Relaxed point defects in SbK3S3 (P213)

Each is one defect in a periodic cell, named by the atoms that it adds and removes. Nearby atoms may have rearranged, and its site needn't be the most stable one. Unless it was free, the lattice is the bulk crystal's, which may come from another functional.

One S vacancy (K24S23Sb8, charge +2), loosely relaxed in r2SCAN+rVV10:
55
Lattice="9.3854 9.3854 0 9.3854 0 -9.3854 0 9.3854 -9.3854" pbc="T T T"
K 10.04 9.953 -18.204
Sb 15.929 16.583 -16.748
S 15.229 14.087 -16.411
S 12.718 10.18 -16.203
Sb 12.677 12.569 -16.082
K 9.97 8.694 -14.737
K 18.16 14.599 -14.707
S 6.916 7.944 -14.49
S 11.712 15.412 -13.745
K 13.552 8.823 -13.5
K 13.448 18.157 -13.468
K 14.734 14.712 -13.346
S 14.434 11.687 -12.649
K 11.202 12.425 -12.193
Sb 7.261 11.35 -12.074
Sb 16.762 11.415 -11.984
S 8.048 13.641 -11.864
S 8.05 4.366 -11.817
S 10.771 9.113 -11.774
Sb 11.417 6.77 -11.537
Sb 11.412 16.098 -11.407
K 7.713 7.712 -11.036
S 13.739 7.003 -10.832
S 4.345 6.982 -10.708
K 5.282 13.516 -10.053
K 4.052 10.01 -9.966
K 13.486 10.012 -10.022
K 14.685 13.481 -9.941
S 7.055 10.725 -9.736
S 16.533 10.811 -9.61
S 11.772 12.678 -9.07
S 11.775 3.57 -8.853
K 8.725 4.173 -8.879
K 9.959 9.962 -8.861
K 8.717 13.363 -8.813
S 8.853 16.407 -8.051
S 9.038 7.106 -8
K 12.29 6.63 -7.839
K 3.101 6.182 -7.719
Sb 6.716 7.262 -7.303
S 6.196 4.885 -7.045
S 12.644 9.673 -7.008
Sb 12 12.005 -6.744
K 6.078 1.655 -6.356
K 6.622 10.896 -6.287
S 9.678 11.743 -6.107
K 8.858 5.277 -5.283
K 10.019 8.736 -5.304
S 7.021 7.905 -4.98
S 2.296 6.145 -4.503
K 5.305 5.284 -4.075
S 4.912 2.281 -3.27
K 1.679 3.045 -3.146
S 10.764 9.05 -2.275
K 7.697 7.712 -1.73

One S vacancy (K24S23Sb8, charge -2), relaxed in r2SCAN+rVV10:
55
Lattice="9.3854 9.3854 0 9.3854 0 -9.3854 0 9.3854 -9.3854" pbc="T T T"
K 10.011 9.907 -18.285
Sb 16.202 16.739 -16.767
S 15.492 14.431 -16.469
Sb 11.854 11.959 -16.115
K 9.998 8.873 -14.717
K 18.234 14.674 -14.676
S 7.019 8.033 -14.431
S 11.745 15.436 -13.862
K 13.529 8.796 -13.54
K 14.725 14.698 -13.454
K 13.485 18.172 -13.466
S 14.385 11.679 -12.627
K 10.991 12.421 -12.31
Sb 16.731 11.423 -12.024
S 7.996 4.381 -11.809
S 8.355 14.167 -11.828
S 10.833 9.085 -11.709
Sb 7.153 11.725 -11.722
Sb 11.473 6.742 -11.459
Sb 11.369 16.014 -11.51
K 7.699 7.95 -11.128
S 4.367 6.971 -10.812
S 13.802 6.993 -10.768
K 4.068 10.007 -10.02
K 13.472 10.01 -9.996
K 5.149 13.451 -9.872
K 14.669 13.52 -9.935
S 16.495 10.791 -9.667
S 7.045 10.437 -9.287
S 11.652 3.254 -9.12
S 11.774 12.666 -9.081
K 8.727 4.067 -8.831
K 9.983 9.945 -8.777
K 8.683 13.369 -8.807
S 9.176 7.019 -8.038
S 9.17 16.438 -7.96
K 12.42 6.24 -7.688
K 3.091 6.369 -7.742
Sb 6.811 7.371 -7.491
S 6.18 4.942 -7.068
S 3.171 9.589 -7.013
S 12.707 9.653 -7.005
Sb 12.101 12.013 -6.723
K 6.1 11.082 -6.399
K 6.215 1.687 -6.113
S 9.784 11.793 -6.024
K 8.876 5.209 -5.373
K 10.018 8.74 -5.382
S 7 8.054 -5.152
S 2.356 6.121 -4.414
K 5.434 5.308 -4.028
S 4.753 2.326 -3.379
K 1.699 3.019 -3.012
S 10.71 8.977 -2.364
K 7.724 7.72 -1.709

One S vacancy (K24S23Sb8, charge +1, atomic moments summing to 0.5 μB), relaxed in r2SCAN+rVV10:
55
Lattice="9.3854 9.3854 0 9.3854 0 -9.3854 0 9.3854 -9.3854" pbc="T T T"
K 10.008 9.943 -18.275
Sb 16.145 16.763 -16.754
S 15.459 14.44 -16.473
Sb 12.19 11.988 -16.076
K 10.024 8.722 -14.711
K 18.182 14.676 -14.695
S 7.009 8.083 -14.429
S 11.71 15.427 -13.775
K 13.543 8.796 -13.481
K 13.486 18.165 -13.501
K 14.736 14.728 -13.447
S 14.391 11.697 -12.662
K 11.18 12.46 -12.204
Sb 7.294 11.411 -12.048
Sb 16.727 11.435 -12.011
S 8.004 4.388 -11.821
S 8.029 13.723 -11.817
S 10.797 9.115 -11.725
Sb 11.427 6.768 -11.455
Sb 11.422 16.114 -11.444
K 7.712 7.73 -11.077
S 4.364 6.982 -10.767
S 13.754 6.99 -10.773
K 4.05 9.993 -10.012
K 13.47 10.001 -9.996
K 5.243 13.487 -9.947
K 14.667 13.504 -9.94
S 7.055 10.77 -9.712
S 16.497 10.821 -9.65
S 11.765 12.695 -9.049
S 11.731 3.314 -8.949
K 8.75 4.145 -8.88
K 9.941 9.971 -8.833
K 8.731 13.465 -8.773
S 9.076 7.08 -8
S 9.102 16.488 -8.007
K 3.033 6.316 -7.715
K 12.418 6.42 -7.714
Sb 6.745 7.27 -7.327
S 6.196 4.9 -7.039
S 3.223 9.635 -6.977
S 12.615 9.681 -7.001
Sb 11.973 12.018 -6.721
K 6.084 1.654 -6.366
K 6.445 11.046 -6.348
S 9.642 11.767 -6.092
K 8.861 5.255 -5.286
K 10.009 8.744 -5.343
S 7.016 7.953 -5.009
S 2.303 6.101 -4.401
K 5.318 5.311 -4.048
S 4.953 2.303 -3.279
K 1.664 3.035 -3.088
S 10.78 9.061 -2.344
K 7.711 7.707 -1.691

One S vacancy (K24S23Sb8, charge -1, atomic moments summing to 0.5 μB), loosely relaxed in r2SCAN+rVV10:
55
Lattice="9.3854 9.3854 0 9.3854 0 -9.3854 0 9.3854 -9.3854" pbc="T T T"
K 10.018 9.942 -18.267
Sb 16.189 16.767 -16.755
S 15.489 14.456 -16.49
Sb 11.886 11.974 -16.122
K 10.018 8.87 -14.724
K 18.211 14.684 -14.667
S 7.023 8.05 -14.411
S 11.709 15.439 -13.805
K 13.523 8.801 -13.522
K 14.714 14.688 -13.474
K 13.489 18.164 -13.486
S 14.391 11.679 -12.628
K 11.122 12.446 -12.294
Sb 16.731 11.426 -12.002
Sb 7.245 11.553 -11.94
S 7.991 4.386 -11.796
S 8.136 13.93 -11.788
S 10.813 9.103 -11.698
Sb 11.394 16.077 -11.466
Sb 11.45 6.756 -11.439
K 7.711 7.797 -11.07
S 4.374 6.979 -10.798
S 13.785 6.987 -10.773
K 4.052 10.004 -10.011
K 13.47 9.996 -9.985
K 5.25 13.442 -9.948
K 14.672 13.516 -9.934
S 7.066 10.678 -9.554
S 16.491 10.8 -9.644
S 11.717 3.267 -9.131
S 11.779 12.677 -9.072
K 8.776 4.075 -8.827
K 9.956 9.964 -8.784
K 8.74 13.428 -8.759
S 9.138 7.043 -8.003
S 9.154 16.473 -7.971
K 12.431 6.231 -7.699
K 3.059 6.383 -7.72
Sb 6.794 7.332 -7.38
S 6.173 4.94 -7.059
S 3.217 9.605 -7.011
S 12.66 9.668 -6.994
Sb 12.041 12.021 -6.715
K 6.119 11.094 -6.43
K 6.169 1.654 -6.29
S 9.712 11.79 -6.054
K 10.008 8.753 -5.355
K 8.866 5.185 -5.327
S 7.015 7.984 -5.044
S 2.322 6.118 -4.392
K 5.362 5.317 -4.052
S 4.86 2.313 -3.359
K 1.69 3.032 -3.012
S 10.754 9.031 -2.349
K 7.733 7.688 -1.681

One Sb vacancy (K24S24Sb7, charge -3), relaxed in r2SCAN+rVV10:
55
Lattice="9.3854 9.3854 0 9.3854 0 -9.3854 0 9.3854 -9.3854" pbc="T T T"
K 10.358 10.344 -17.811
Sb 16.116 16.729 -16.673
S 15.479 14.376 -16.461
S 9.186 11.752 -15.227
K 10.101 8.831 -14.729
K 18.217 14.663 -14.629
S 7.026 7.918 -14.324
S 11.698 15.486 -13.792
K 13.465 8.726 -13.487
K 13.531 18.214 -13.495
K 14.718 14.718 -13.442
K 11.063 12.295 -12.823
S 14.364 11.703 -12.67
Sb 7.512 11.476 -12.136
Sb 16.722 11.484 -12.051
S 7.925 4.443 -11.751
S 8.06 13.843 -11.761
S 10.821 9.043 -11.664
Sb 11.483 16.106 -11.434
Sb 11.47 6.636 -11.259
K 7.781 7.769 -10.995
S 4.444 7.014 -10.854
S 13.836 7.007 -10.713
K 13.436 10.007 -10.036
K 5.281 13.46 -10.046
K 4.043 10.09 -9.942
K 14.668 13.527 -9.938
S 7.106 10.811 -9.734
S 16.507 10.785 -9.732
S 11.756 3.542 -9.598
S 11.768 12.658 -9.103
K 9.95 9.947 -8.821
K 8.734 13.432 -8.765
K 8.837 4.036 -8.682
S 9.041 7.102 -7.96
S 9.049 16.501 -7.985
K 12.283 5.939 -7.71
K 2.936 6.314 -7.699
Sb 6.63 7.516 -7.292
S 5.933 5.177 -7.089
S 3.569 9.164 -7.02
S 12.663 9.69 -6.998
Sb 12.021 12.029 -6.762
K 5.953 11.065 -6.478
K 6.325 1.688 -6.445
S 9.685 11.776 -6.11
K 8.725 5.28 -5.316
K 10.015 8.738 -5.341
S 7.018 8.059 -4.925
S 2.29 5.942 -4.212
K 5.351 5.356 -4.03
S 5.175 2.292 -3.449
K 1.692 2.943 -3.071
S 10.793 9.042 -2.264
K 7.792 7.785 -1.602

One Sb vacancy (K24S24Sb7, charge -2, atomic moments summing to 0.6 μB), relaxed in r2SCAN+rVV10:
55
Lattice="9.3854 9.3854 0 9.3854 0 -9.3854 0 9.3854 -9.3854" pbc="T T T"
K 10.265 10.237 -17.926
Sb 16.128 16.724 -16.681
S 15.485 14.374 -16.461
S 9.309 11.728 -15.273
K 10.094 8.781 -14.722
K 18.212 14.655 -14.634
S 7.029 7.938 -14.337
S 11.698 15.489 -13.792
K 13.468 8.755 -13.484
K 13.527 18.21 -13.502
K 14.721 14.723 -13.437
S 14.363 11.704 -12.666
K 11.079 12.332 -12.741
Sb 7.467 11.486 -12.119
Sb 16.718 11.477 -12.037
S 7.943 4.431 -11.75
S 8.045 13.837 -11.762
S 10.8 9.019 -11.656
Sb 11.476 16.119 -11.437
Sb 11.474 6.655 -11.303
K 7.752 7.74 -11.031
S 4.432 7.017 -10.834
S 13.827 7.005 -10.728
K 13.444 10.007 -10.025
K 4.049 10.086 -9.987
K 5.273 13.465 -10.016
K 14.663 13.523 -9.941
S 7.115 10.79 -9.768
S 16.505 10.782 -9.715
S 11.729 3.517 -9.493
S 11.769 12.661 -9.106
K 9.955 9.956 -8.817
K 8.749 13.44 -8.763
K 8.795 4.048 -8.692
S 8.99 7.122 -7.978
S 9.065 16.498 -7.989
K 12.324 6.015 -7.696
K 2.954 6.324 -7.722
Sb 6.633 7.473 -7.274
S 5.958 5.138 -7.072
S 3.552 9.251 -7.042
S 12.667 9.679 -7.002
Sb 12.019 12.018 -6.766
K 6.353 1.658 -6.426
K 6.027 11.088 -6.437
S 9.684 11.774 -6.105
K 8.757 5.279 -5.312
K 10.014 8.752 -5.332
S 7.013 8.049 -4.929
S 2.302 5.967 -4.25
K 5.351 5.36 -4.025
S 5.138 2.307 -3.428
K 1.668 2.964 -3.045
S 10.789 9.057 -2.27
K 7.788 7.783 -1.602

One interstitial S atom (K24S25Sb8, charge -2), relaxed in r2SCAN+rVV10:
57
Lattice="9.3854 9.3854 0 9.3854 0 -9.3854 0 9.3854 -9.3854" pbc="T T T"
K 9.926 9.953 -18.158
Sb 16.04 16.714 -16.711
S 15.417 14.358 -16.435
Sb 12.034 11.883 -15.991
S 9.664 11.671 -15.424
K 10.06 8.619 -14.696
K 18.142 14.617 -14.646
S 7.004 7.982 -14.357
S 11.678 15.468 -13.757
K 13.71 9.04 -13.56
K 13.497 18.186 -13.489
K 14.703 14.751 -13.429
S 14.25 11.806 -12.591
K 11.047 12.448 -12.362
Sb 11.915 7.112 -11.966
Sb 7.331 11.362 -11.971
Sb 16.57 11.354 -11.985
S 7.896 4.247 -11.786
S 10.727 9.438 -11.72
S 8.021 13.694 -11.749
Sb 11.439 16.13 -11.426
K 8.035 7.655 -11.035
S 4.392 6.988 -10.781
S 14.154 7.13 -10.609
S 10.598 5.849 -10.545
K 4.072 9.985 -9.982
K 5.236 13.54 -9.972
K 13.378 10.059 -9.942
K 14.643 13.514 -9.879
S 7.063 10.767 -9.613
S 16.414 10.799 -9.608
S 11.837 3.167 -8.897
S 11.758 12.755 -8.943
K 9.993 9.946 -8.778
K 8.795 4.068 -8.743
K 8.739 13.439 -8.719
K 12.35 6.414 -7.968
S 8.977 16.466 -8.032
S 8.944 7.113 -7.881
K 3.005 6.367 -7.784
Sb 6.655 7.298 -7.2
S 6.118 4.918 -7
S 3.289 9.552 -6.983
S 12.632 9.656 -6.948
Sb 11.967 12.077 -6.589
K 6.41 11.106 -6.398
K 6.282 1.638 -6.327
S 9.594 11.713 -6.067
K 8.817 5.202 -5.252
K 10.03 8.742 -5.292
S 2.327 5.576 -4.924
S 7.043 7.931 -4.875
K 5.299 5.31 -4.018
S 4.988 2.282 -3.231
K 1.619 3.211 -2.908
S 10.798 9.088 -2.269
K 7.771 7.719 -1.666

One interstitial S atom (K24S25Sb8, charge -1, atomic moments summing to 0.7 μB), relaxed in r2SCAN+rVV10:
57
Lattice="9.3854 9.3854 0 9.3854 0 -9.3854 0 9.3854 -9.3854" pbc="T T T"
K 9.933 9.953 -18.165
Sb 16.081 16.693 -16.712
S 15.444 14.349 -16.44
Sb 12.038 11.885 -15.997
S 9.665 11.708 -15.417
K 10.014 8.691 -14.737
K 18.184 14.65 -14.616
S 6.997 7.968 -14.37
S 11.684 15.489 -13.765
K 13.65 8.951 -13.602
K 13.51 18.193 -13.478
K 14.689 14.709 -13.435
S 14.252 11.735 -12.618
K 11.051 12.463 -12.394
Sb 16.576 11.323 -11.999
Sb 7.331 11.384 -11.987
S 7.9 4.219 -11.802
Sb 11.839 7.113 -11.828
S 10.723 9.371 -11.767
S 8.022 13.712 -11.745
Sb 11.45 16.141 -11.428
K 7.918 7.61 -11.008
S 4.402 6.984 -10.774
S 14.097 7.105 -10.704
S 10.541 5.8 -10.489
K 4.073 9.99 -9.987
K 13.4 10.058 -9.975
K 5.238 13.509 -9.962
K 14.652 13.496 -9.912
S 7.073 10.757 -9.64
S 16.41 10.758 -9.622
S 11.752 12.703 -9.014
S 11.827 3.185 -8.897
K 9.972 9.922 -8.795
K 8.741 4.032 -8.715
K 8.735 13.428 -8.731
S 9.027 16.44 -8.002
K 12.332 6.329 -7.878
S 8.942 7.112 -7.87
K 3.032 6.352 -7.763
Sb 6.653 7.327 -7.195
S 6.07 4.954 -7.009
S 3.266 9.554 -7.003
S 12.655 9.69 -6.966
Sb 11.998 12.035 -6.677
K 6.402 11.088 -6.387
K 6.333 1.651 -6.32
S 9.649 11.756 -6.066
K 10.021 8.762 -5.284
K 8.813 5.234 -5.249
S 7.037 7.958 -4.87
S 2.393 5.97 -4.692
K 5.374 5.312 -4.006
S 4.99 2.301 -3.253
K 1.641 3.192 -2.926
S 10.808 9.097 -2.273
K 7.791 7.723 -1.655

One interstitial K atom (K25S24Sb8, charge +1), relaxed in r2SCAN+rVV10:
57
Lattice="9.3854 9.3854 0 9.3854 0 -9.3854 0 9.3854 -9.3854" pbc="T T T"
K 9.929 9.975 -18.262
Sb 16.181 16.819 -16.766
S 15.514 14.48 -16.546
Sb 11.722 11.974 -15.941
S 9.404 11.676 -15.503
K 9.972 8.703 -14.708
K 18.209 14.687 -14.685
S 6.993 8.007 -14.414
S 11.734 15.425 -13.819
K 13.528 8.816 -13.552
K 13.508 18.187 -13.554
K 14.758 14.724 -13.479
S 14.537 11.692 -12.726
K 11.064 12.421 -12.353
Sb 7.311 11.431 -12.132
Sb 16.815 11.503 -11.836
S 8.01 13.741 -11.815
S 8.061 4.457 -11.728
S 10.79 9.137 -11.748
Sb 11.45 6.81 -11.458
Sb 11.434 16.106 -11.49
K 7.737 7.726 -11.075
S 4.375 7.013 -10.826
S 13.789 7.102 -10.837
K 3.954 9.965 -10.16
K 5.281 13.683 -10.199
K 13.462 10.078 -10.094
K 14.661 13.571 -9.989
S 7.09 10.73 -9.803
S 16.427 10.882 -9.552
S 11.804 12.711 -9.128
S 11.839 3.337 -8.902
K 10.005 10.002 -8.861
K 8.807 13.471 -8.804
K 8.775 4.135 -8.731
S 9.075 7.141 -8.005
S 9.112 16.48 -8.035
K 12.451 6.416 -7.765
K 3.003 6.389 -7.749
K 5.259 11.733 -7.673
Sb 6.766 7.389 -7.282
S 6.065 5.078 -7.13
S 12.742 9.691 -7.083
S 3.11 9.676 -6.983
Sb 12.192 12.045 -6.819
K 6.293 1.682 -6.37
S 9.882 11.826 -6.094
K 7.183 10.735 -5.615
K 10.174 8.676 -5.399
K 8.833 5.239 -5.298
S 7.102 7.836 -4.889
S 2.309 6.101 -4.391
K 5.306 5.316 -4.138
S 4.95 2.326 -3.32
K 1.695 3.086 -3.065
S 10.749 9.051 -2.376
K 7.734 7.72 -1.693

One interstitial Sb atom (K24S24Sb9, charge +3), loosely relaxed in r2SCAN+rVV10:
57
Lattice="9.3854 9.3854 0 9.3854 0 -9.3854 0 9.3854 -9.3854" pbc="T T T"
K 9.996 10.001 -18.312
S 12.315 12.787 -17.996
Sb 16.23 17.047 -16.934
S 15.451 14.502 -16.62
S 9.416 11.588 -15.601
Sb 11.759 11.776 -15.62
K 9.984 8.615 -14.727
K 18.184 14.665 -14.72
S 6.954 8 -14.58
S 11.74 15.395 -13.823
K 13.499 18.157 -13.592
K 13.555 8.764 -13.525
K 14.754 14.685 -13.483
S 14.514 11.668 -12.751
K 11.141 12.458 -12.179
Sb 16.799 11.42 -11.923
S 8.092 4.364 -11.775
S 10.681 9.157 -11.765
Sb 7.198 11.347 -11.788
S 8.054 13.561 -11.83
Sb 11.486 16.11 -11.498
Sb 11.41 6.85 -11.434
K 7.762 7.531 -11.095
S 4.444 6.988 -10.866
S 13.723 7.253 -10.791
K 3.944 9.878 -10.084
K 13.417 10.179 -10.077
K 14.675 13.514 -10.035
S 16.467 10.811 -9.602
S 6.642 11.177 -9.202
S 11.785 12.77 -9.074
K 9.911 10.033 -8.852
K 8.844 4.1 -8.788
K 8.826 13.55 -8.761
S 9.098 16.541 -8.12
S 9.082 7.115 -8.047
K 3.1 6.338 -7.775
K 12.418 6.624 -7.742
Sb 5.135 12.284 -7.551
Sb 6.775 7.263 -7.29
S 6.155 4.93 -7.194
S 12.706 9.736 -7.075
S 3.191 9.637 -6.98
Sb 12.098 12.064 -6.774
K 6.233 1.784 -6.426
S 9.768 11.796 -6.139
K 7.073 10.501 -5.737
K 10.127 8.656 -5.388
K 8.879 5.145 -5.312
S 7.096 7.653 -4.891
S 2.283 6.084 -4.351
K 5.249 5.221 -4.276
S 4.997 2.244 -3.261
K 1.639 3.019 -3.221
S 10.812 9.059 -2.394
K 7.782 7.802 -1.809
K 5.263 4.526 -1.056

One interstitial Sb atom (K24S24Sb9, charge +2, atomic moments summing to 0.5 μB), loosely relaxed in r2SCAN+rVV10:
57
Lattice="9.3854 9.3854 0 9.3854 0 -9.3854 0 9.3854 -9.3854" pbc="T T T"
K 9.974 9.962 -18.273
Sb 16.179 16.945 -16.875
S 15.468 14.434 -16.589
S 9.273 11.565 -15.605
Sb 11.62 11.851 -15.499
K 9.937 8.627 -14.676
K 18.207 14.645 -14.704
S 6.927 7.948 -14.523
S 11.729 15.42 -13.82
K 13.489 18.172 -13.551
K 13.571 8.768 -13.521
K 14.734 14.68 -13.469
S 14.484 11.673 -12.759
K 11.12 12.491 -12.109
Sb 7.341 11.361 -12.046
Sb 16.794 11.451 -11.986
S 8.089 13.668 -11.859
S 8.082 4.398 -11.787
S 10.784 9.129 -11.741
Sb 11.451 6.801 -11.454
Sb 11.464 16.12 -11.487
K 7.736 7.709 -11.027
S 4.409 6.989 -10.827
S 13.782 7.123 -10.804
K 5.377 13.728 -10.371
K 4.082 9.945 -10.084
K 13.464 10.11 -10.077
K 14.705 13.526 -10.029
S 7.035 10.837 -9.665
S 16.489 10.812 -9.669
S 11.819 12.762 -9.07
K 8.791 4.127 -8.794
K 9.989 10.008 -8.843
K 8.783 13.434 -8.802
S 12.048 3.539 -8.531
S 9.068 16.466 -8.058
S 9.099 7.118 -8.025
K 3.084 6.337 -7.749
K 12.418 6.638 -7.717
Sb 4.83 12.298 -7.504
Sb 6.778 7.298 -7.314
S 6.121 4.977 -7.166
S 12.711 9.719 -7.057
S 3.151 9.753 -6.957
Sb 12.112 12.059 -6.768
K 6.193 1.757 -6.397
S 9.794 11.795 -6.103
K 7.027 10.628 -5.909
K 10.111 8.691 -5.355
K 8.858 5.188 -5.337
S 7.099 7.773 -4.931
S 2.317 6.09 -4.392
K 5.328 5.267 -4.2
S 5 2.27 -3.309
K 1.691 3.043 -3.199
S 10.821 9.078 -2.353
K 7.777 7.726 -1.783

S in place of one K atom (K23S25Sb8, charge +1), loosely relaxed in r2SCAN+rVV10:
56
Lattice="9.3854 9.3854 0 9.3854 0 -9.3854 0 9.3854 -9.3854" pbc="T T T"
Sb 15.786 16.805 -16.597
S 15.617 14.426 -16.487
Sb 12.069 11.985 -16.101
S 9.759 11.862 -15.344
K 10.05 8.857 -14.79
K 18.205 14.666 -14.572
S 7.043 7.977 -14.36
S 11.769 15.452 -13.809
K 13.529 8.797 -13.513
K 13.505 18.216 -13.458
K 14.722 14.595 -13.432
S 14.682 11.523 -12.507
K 11.012 12.452 -12.402
Sb 17.042 11.344 -12.164
Sb 7.316 11.445 -11.992
S 7.997 13.781 -11.765
S 8.185 4.239 -11.69
S 10.781 9.118 -11.726
Sb 11.422 6.775 -11.49
Sb 11.455 16.113 -11.475
K 7.709 7.807 -11.026
S 4.417 6.991 -10.816
S 13.759 7.008 -10.809
K 3.835 10.012 -9.973
K 13.36 9.976 -9.985
K 5.284 13.531 -9.963
K 14.746 13.506 -9.972
S 16.548 10.438 -9.696
S 7.037 10.807 -9.663
S 11.822 12.739 -9.052
S 11.85 3.356 -9.014
K 9.956 9.985 -8.806
K 8.807 13.466 -8.789
K 8.88 3.91 -8.664
S 8.683 0.339 -8.473
S 8.683 17.025 -8.421
S 9.116 7.03 -8.081
K 3.201 6.44 -7.771
K 12.297 6.317 -7.747
Sb 6.786 7.273 -7.431
S 6.159 4.935 -7.092
S 3.313 9.649 -6.968
S 12.729 9.755 -6.974
Sb 12.057 12.085 -6.708
K 6.325 10.97 -6.48
K 6.448 1.733 -6.212
S 9.701 11.814 -6.088
K 10.074 8.757 -5.389
K 8.85 5.321 -5.266
S 7.023 8.011 -5.121
S 2.305 6.141 -4.454
K 5.304 5.32 -4.114
S 4.995 2.332 -3.276
K 1.844 3.04 -2.953
S 10.711 9.014 -2.339
K 7.686 7.616 -2.051

S in place of one K atom (K23S25Sb8, charge +3), loosely relaxed in r2SCAN+rVV10:
56
Lattice="9.3854 9.3854 0 9.3854 0 -9.3854 0 9.3854 -9.3854" pbc="T T T"
S 9.459 9.466 -18.676
Sb 15.85 17.079 -16.685
S 15.603 14.72 -16.63
Sb 11.972 11.961 -16.172
S 9.65 11.775 -15.496
K 10.035 8.839 -14.786
K 18.181 14.746 -14.657
S 6.994 8.102 -14.41
K 13.501 8.817 -13.537
K 14.622 14.629 -13.535
S 11.531 15.617 -13.425
K 13.502 18.19 -13.41
S 14.718 11.544 -12.543
K 10.884 12.281 -12.49
Sb 17.077 11.464 -12.305
Sb 7.273 11.384 -11.97
S 8.117 4.349 -11.77
S 7.979 13.713 -11.773
S 10.796 9.157 -11.722
Sb 11.39 6.814 -11.5
Sb 11.475 15.84 -11.066
K 7.814 7.804 -10.976
S 13.721 7.004 -10.809
S 4.359 6.999 -10.664
K 13.433 9.987 -9.985
K 5.254 13.51 -9.973
K 14.757 13.505 -9.971
K 3.977 10.049 -9.945
S 16.985 10.33 -9.786
S 7.051 10.785 -9.626
S 11.781 3.267 -9.104
S 11.835 12.731 -9.066
K 9.987 9.986 -8.794
K 8.792 13.431 -8.787
K 8.844 3.971 -8.723
S 8.981 16.994 -8.43
S 9.167 7.048 -7.991
K 12.285 6.284 -7.902
K 3.256 6.41 -7.537
Sb 6.822 7.277 -7.401
S 6.167 4.943 -7.103
S 3.237 9.636 -7.02
S 12.73 9.725 -6.943
Sb 12.084 12.083 -6.707
K 6.265 10.881 -6.505
K 6.406 1.852 -6.14
S 9.734 11.841 -6.046
K 8.814 5.256 -5.271
K 9.996 8.797 -5.346
S 7.006 7.989 -5.074
S 2.283 6.167 -4.454
K 5.272 5.278 -4.125
S 4.934 2.294 -3.227
K 1.849 3.254 -2.976
K 7.42 7.41 -1.991
S 10.339 8.991 -1.742

S in place of one K atom (K23S25Sb8, charge -1), relaxed in r2SCAN+rVV10:
56
Lattice="9.3854 9.3854 0 9.3854 0 -9.3854 0 9.3854 -9.3854" pbc="T T T"
K 10.051 9.962 -18.217
Sb 16.227 16.733 -16.883
S 15.534 14.415 -16.521
Sb 12.074 12.042 -16.146
S 9.74 11.795 -15.497
K 10.021 8.799 -14.669
K 18.216 14.733 -14.664
S 7.01 8.102 -14.612
S 11.816 15.49 -13.699
K 13.594 8.82 -13.508
K 14.905 14.718 -13.501
K 13.567 18.214 -13.525
S 14.457 11.711 -12.704
K 11.148 12.413 -12.411
Sb 16.788 11.317 -12.058
S 8.17 4.2 -11.869
Sb 7.348 11.357 -11.909
S 10.992 9.242 -11.758
S 8.052 13.713 -11.801
Sb 11.046 16.202 -11.532
Sb 11.426 6.892 -11.369
S 5.5 7.314 -11.105
S 13.796 7.033 -10.76
S 3.757 6.769 -10.176
K 14.815 13.599 -10.056
K 4.179 9.926 -9.989
K 13.525 10.066 -10.016
K 5.287 13.544 -9.989
S 16.527 10.766 -9.682
S 7.05 10.988 -9.532
S 11.825 3.282 -9.102
S 11.844 12.654 -9.108
K 9.877 9.861 -8.934
K 8.813 4.102 -8.834
K 8.84 13.475 -8.783
S 9.221 16.457 -8.041
S 9.252 7.007 -7.858
K 12.474 6.36 -7.722
Sb 6.887 7.334 -7.398
K 2.988 6.211 -7.31
S 6.15 5.014 -7.094
S 12.681 9.633 -7.046
S 3.338 9.708 -6.973
Sb 12.063 11.969 -6.792
K 6.398 1.737 -6.377
K 6.408 11.075 -6.367
S 9.73 11.807 -6.124
K 10.049 8.803 -5.371
K 8.883 5.267 -5.249
S 7.057 7.984 -5.026
S 2.322 6.112 -4.283
K 5.391 5.329 -4.05
S 5.039 2.316 -3.269
K 1.78 3.05 -3.062
S 10.821 9.206 -2.399
K 7.626 7.747 -1.683

S in place of one K atom (K23S25Sb8, charge -3), relaxed in r2SCAN+rVV10:
56
Lattice="9.3854 9.3854 0 9.3854 0 -9.3854 0 9.3854 -9.3854" pbc="T T T"
K 9.959 10.032 -18.219
Sb 16.157 16.778 -16.814
S 15.468 14.478 -16.392
Sb 12.049 12.052 -16.145
S 9.71 11.857 -15.489
K 10.001 8.83 -14.686
K 18.183 14.737 -14.668
S 6.981 8.179 -14.549
S 11.707 15.524 -13.793
K 13.569 8.796 -13.476
K 13.527 18.16 -13.404
K 14.93 14.897 -13.168
S 14.391 11.74 -12.715
K 11.147 12.502 -12.454
Sb 16.711 11.154 -12.096
S 8.23 3.994 -12.018
S 10.936 9.263 -11.776
Sb 7.34 11.34 -11.849
S 8.041 13.675 -11.756
Sb 11.047 16.24 -11.541
Sb 11.269 6.879 -11.43
S 13.602 6.977 -10.679
S 3.875 6.832 -10.65
S 7.144 6.924 -10.401
K 14.835 13.585 -10.052
K 4.2 9.837 -9.98
K 13.47 10.041 -10.013
K 5.262 13.564 -9.933
S 16.452 10.758 -9.657
S 7.007 11.029 -9.461
S 11.805 3.268 -9.104
S 11.808 12.66 -9.143
K 8.804 4.319 -9.018
K 9.842 9.832 -8.94
K 8.798 13.507 -8.736
Sb 7.006 7.301 -8.056
S 9.151 16.501 -7.987
S 9.435 7.052 -7.706
K 3.111 6.332 -7.609
K 12.445 6.371 -7.613
S 6.168 5.081 -7.184
S 3.26 9.697 -6.983
S 12.714 9.705 -6.967
Sb 12.032 12.027 -6.809
K 6.384 1.843 -6.406
K 6.43 10.658 -6.288
S 9.704 11.82 -6.165
K 8.716 5.404 -5.222
K 9.915 8.84 -5.234
S 7.04 8.025 -4.579
S 2.287 6.143 -4.367
K 5.382 5.421 -4.097
S 5.039 2.308 -3.239
K 1.814 3.03 -3.097
S 10.838 9.299 -2.332
K 7.606 7.681 -1.603
